Relaxed structures: P4/mmm TiAl(001) on Fm-3m ZrN(100)

5 cells of TiAl(001) on 4 of ZrN(100), with [2-10] along [011]; the film is strained by +3.2% and +3.2% in the plane and −3.4% along its normal. The learned potential PET-MAD placed the film on the substrate, for up to three pairs of terminations. DFT then relaxed up to 6 Å on each side of the interface, with the rest of the substrate held and the rest of the film rigid, and the same atoms of each slab alone.

The interface (15 Al, 24 N, 15 Ti and 24 Zr atoms), relaxed in r2SCAN+rVV10:
78
Lattice="6.4773 0 0 0 6.4773 0 0 0 38.4" pbc="T T F"
N 0.004 0.001 7.475
N 3.243 0.001 7.475
N 0.004 3.24 7.475
N 3.243 3.24 7.475
Zr 1.621 1.62 7.678
Zr 4.859 1.62 7.678
Zr 1.621 4.858 7.678
Zr 4.859 4.858 7.678
N 1.621 1.619 9.83
N 4.86 1.619 9.83
N 1.621 4.857 9.83
N 4.86 4.857 9.83
Zr -0.001 3.237 9.863
Zr 3.238 3.237 9.863
Zr -0.001 6.476 9.863
Zr 3.238 6.476 9.863
N 0 0 12.139
N 3.239 0 12.139
Zr 1.619 1.619 12.139
Zr 4.858 1.619 12.139
N 0 3.239 12.139
N 3.239 3.239 12.139
Zr 1.619 4.858 12.139
Zr 4.858 4.858 12.139
Zr 0 0 14.43
Zr 3.239 0 14.43
N 1.619 1.619 14.43
N 4.858 1.619 14.43
Zr 0 3.239 14.43
Zr 3.239 3.239 14.43
N 1.619 4.858 14.43
N 4.858 4.858 14.43
N 0 0 16.738
N 3.239 0 16.716
Zr 1.62 1.608 16.745
Zr 4.87 1.62 16.745
N 0 3.239 16.717
N 3.239 3.239 16.711
Zr 1.608 4.857 16.745
Zr 4.857 4.869 16.745
Zr 3.238 0 18.961
N 1.644 1.594 18.995
N 4.884 1.644 18.994
Zr 0 3.239 18.962
Zr 3.239 3.239 18.972
N 1.594 4.833 18.995
N 4.833 4.884 18.995
Zr 0.001 0 19.097
Ti 1.929 1.492 21.089
Ti 4.982 1.922 21.088
Ti 1.494 4.552 21.09
Ti 4.551 4.99 21.091
Ti 0.003 0 22.03
Al 3.241 3.239 23.198
Al 4.368 0.666 23.391
Al 0.667 2.115 23.389
Al 5.813 4.365 23.389
Al 2.117 5.813 23.389
Ti 0.003 0.001 25.31
Ti 2.568 1.31 25.308
Ti 5.171 2.567 25.308
Ti 1.311 3.913 25.307
Ti 3.914 5.169 25.308
Al 4.537 0.649 27.261
Al 0.65 1.945 27.261
Al 3.241 3.24 27.261
Al 5.832 4.535 27.261
Al 1.946 5.831 27.261
Ti 0.002 -0.001 29.221
Ti 2.592 1.295 29.221
Ti 5.183 2.59 29.221
Ti 1.297 3.886 29.221
Ti 3.888 5.181 29.221
Al 4.535 0.647 31.042
Al 0.649 1.943 31.042
Al 3.24 3.238 31.042
Al 5.831 4.534 31.042
Al 1.944 5.829 31.042

The strained slab of P4/mmm TiAl(001) alone (15 Al and 15 Ti atoms), relaxed in r2SCAN+rVV10:
30
Lattice="6.4773 0 0 0 6.4773 0 0 0 23.04" pbc="T T F"
Ti 0.004 0.001 6.711
Ti 2.596 1.298 6.71
Ti 5.186 2.593 6.71
Ti 1.3 3.888 6.711
Ti 3.89 5.183 6.71
Al 4.538 0.649 8.572
Al 0.652 1.944 8.572
Al 3.243 3.24 8.572
Al 5.834 4.536 8.572
Al 1.947 5.832 8.571
Ti 0.004 0.002 10.543
Ti 2.595 1.297 10.543
Ti 5.186 2.592 10.543
Ti 1.3 3.888 10.543
Ti 3.89 5.184 10.543
Al 4.538 0.649 12.488
Al 0.652 1.945 12.488
Al 3.243 3.24 12.488
Al 5.834 4.536 12.488
Al 1.947 5.831 12.488
Ti 0.003 0 14.449
Ti 2.594 1.295 14.449
Ti 5.185 2.591 14.449
Ti 1.299 3.886 14.449
Ti 3.89 5.182 14.449
Al 4.537 0.648 16.27
Al 0.651 1.943 16.27
Al 3.242 3.239 16.27
Al 5.833 4.534 16.27
Al 1.946 5.829 16.27

The interface (15 Al, 24 N, 15 Ti and 24 Zr atoms), relaxed in r2SCAN+rVV10:
78
Lattice="6.4773 0 0 0 6.4773 0 0 0 38.4" pbc="T T F"
N 0.004 0.001 7.276
N 3.243 0.001 7.276
N 0.004 3.24 7.276
N 3.243 3.24 7.276
Zr 1.621 1.62 7.48
Zr 4.859 1.62 7.48
Zr 1.621 4.858 7.48
Zr 4.859 4.858 7.48
N 1.621 1.619 9.631
N 4.86 1.619 9.631
N 1.621 4.857 9.631
N 4.86 4.857 9.631
Zr -0.001 3.237 9.664
Zr 3.238 3.237 9.664
Zr -0.001 6.476 9.664
Zr 3.238 6.476 9.664
N 0 0 11.941
N 3.239 0 11.941
Zr 1.619 1.619 11.941
Zr 4.858 1.619 11.941
N 0 3.239 11.941
N 3.239 3.239 11.941
Zr 1.619 4.858 11.941
Zr 4.858 4.858 11.941
Zr 0 0 14.231
Zr 3.239 0 14.231
N 1.619 1.619 14.231
N 4.858 1.619 14.231
Zr 0 3.239 14.231
Zr 3.239 3.239 14.231
N 1.619 4.858 14.231
N 4.858 4.858 14.231
Zr 1.62 1.619 16.52
Zr 4.858 1.619 16.511
Zr 1.62 4.858 16.521
Zr 4.858 4.858 16.52
N 0 0.003 16.585
N 3.241 0 16.586
N 3.239 3.236 16.586
N 6.475 3.238 16.585
N 1.619 1.619 18.709
N 4.859 1.619 18.674
N 4.858 4.858 18.709
Zr 3.213 0.081 18.869
Zr 0.026 3.157 18.869
Zr 3.321 3.265 18.869
Zr 6.396 6.451 18.869
N 1.62 4.858 19.045
Al 1.62 4.858 21.197
Al 0.258 1.052 21.573
Al 2.983 2.185 21.573
Al 5.425 3.495 21.573
Al 4.293 6.219 21.573
Ti 2.245 0.3 23.374
Ti 0.995 2.938 23.373
Ti 3.54 4.232 23.373
Ti 6.178 5.483 23.374
Ti 4.859 1.619 23.555
Al 0.349 0.966 25.388
Al 2.892 2.272 25.388
Al 5.512 3.586 25.388
Al 1.621 4.857 25.39
Al 4.206 6.129 25.388
Ti 2.268 0.323 27.331
Ti 4.859 1.619 27.331
Ti 0.973 2.914 27.331
Ti 3.564 4.21 27.331
Ti 6.155 5.505 27.331
Al 0.327 0.974 29.285
Al 2.918 2.269 29.285
Al 5.509 3.565 29.285
Al 1.622 4.861 29.285
Al 4.213 6.156 29.285
Ti 2.267 0.323 31.125
Ti 4.858 1.618 31.125
Ti 0.972 2.914 31.125
Ti 3.563 4.209 31.125
Ti 6.153 5.505 31.125

The strained slab of P4/mmm TiAl(001) alone (15 Al and 15 Ti atoms), relaxed in r2SCAN+rVV10:
30
Lattice="6.4773 0 0 0 6.4773 0 0 0 23.04" pbc="T T F"
Al 0.325 0.97 6.701
Al 2.916 2.265 6.7
Al 5.506 3.561 6.7
Al 1.62 4.856 6.7
Al 4.211 6.152 6.701
Ti 2.268 0.322 8.514
Ti 4.859 1.617 8.513
Ti 0.972 2.913 8.513
Ti 3.563 4.208 8.514
Ti 6.154 5.504 8.513
Al 0.325 0.97 10.521
Al 2.916 2.265 10.521
Al 5.507 3.561 10.521
Al 1.62 4.856 10.521
Al 4.211 6.152 10.521
Ti 2.268 0.322 12.474
Ti 4.859 1.617 12.474
Ti 0.972 2.913 12.474
Ti 3.563 4.208 12.474
Ti 6.154 5.504 12.474
Al 0.326 0.973 14.428
Al 2.917 2.268 14.428
Al 5.508 3.564 14.428
Al 1.622 4.859 14.428
Al 4.213 6.155 14.428
Ti 2.267 0.322 16.269
Ti 4.857 1.617 16.269
Ti 0.971 2.912 16.269
Ti 3.562 4.208 16.269
Ti 6.153 5.503 16.269
